Relaxed structures: Fm-3m Cu(111) on Pnma NiSi(011)

12 cells of Cu(111) on 2 of NiSi(011), with [10-1] along [100]; the film is strained by +1.2% and −1.1% in the plane and +0.1% along its normal. The learned potential PET-MAD placed the film on the substrate, for up to three pairs of terminations. DFT then relaxed up to 6 Å on each side of the interface, with the rest of the substrate held and the rest of the film rigid, and the same atoms of each slab alone.

The strained slab of Fm-3m Cu(111) alone (Cu72), relaxed in r2SCAN+rVV10:
72
Lattice="5.109 0 0 0 12.9721 0 0 0 24" pbc="T T F"
Cu 2.528 0.916 6.89
Cu 5.083 0.916 6.89
Cu 1.251 3.078 6.89
Cu 3.806 3.078 6.89
Cu 2.528 5.24 6.89
Cu 5.083 5.24 6.891
Cu 1.251 7.403 6.891
Cu 3.806 7.402 6.89
Cu 2.528 9.565 6.89
Cu 5.082 9.564 6.891
Cu 1.251 11.726 6.891
Cu 3.806 11.726 6.89
Cu 1.251 1.603 8.917
Cu 3.805 1.603 8.918
Cu 2.528 3.765 8.918
Cu 5.083 3.765 8.918
Cu 1.251 5.927 8.918
Cu 3.806 5.927 8.918
Cu 2.529 8.089 8.918
Cu 5.083 8.089 8.918
Cu 1.251 10.251 8.918
Cu 3.805 10.251 8.918
Cu 2.528 12.413 8.918
Cu 5.083 12.413 8.918
Cu 1.251 0.117 10.966
Cu 3.805 0.117 10.966
Cu 2.528 2.279 10.966
Cu 5.082 2.279 10.966
Cu 1.251 4.441 10.966
Cu 3.805 4.441 10.966
Cu 2.528 6.603 10.966
Cu 5.082 6.603 10.966
Cu 1.251 8.764 10.966
Cu 3.805 8.765 10.966
Cu 2.528 10.927 10.966
Cu 5.082 10.927 10.966
Cu 2.528 0.819 13.016
Cu 5.082 0.819 13.016
Cu 1.251 2.981 13.016
Cu 3.805 2.981 13.016
Cu 2.528 5.143 13.016
Cu 5.082 5.143 13.016
Cu 1.251 7.304 13.016
Cu 3.805 7.304 13.016
Cu 2.528 9.466 13.016
Cu 5.082 9.466 13.016
Cu 1.251 11.629 13.016
Cu 3.805 11.629 13.016
Cu 1.246 1.531 15.048
Cu 3.801 1.531 15.048
Cu 2.523 3.693 15.048
Cu 5.078 3.693 15.048
Cu 1.246 5.855 15.048
Cu 3.801 5.855 15.048
Cu 2.523 8.017 15.048
Cu 5.078 8.017 15.048
Cu 1.246 10.179 15.048
Cu 3.801 10.179 15.048
Cu 2.523 12.341 15.048
Cu 5.078 12.341 15.048
Cu 1.247 0.073 17.074
Cu 3.801 0.073 17.074
Cu 2.524 2.235 17.074
Cu 5.079 2.235 17.074
Cu 1.247 4.397 17.074
Cu 3.801 4.397 17.074
Cu 2.524 6.559 17.074
Cu 5.079 6.559 17.074
Cu 1.247 8.721 17.074
Cu 3.801 8.721 17.074
Cu 2.524 10.883 17.074
Cu 5.079 10.883 17.074
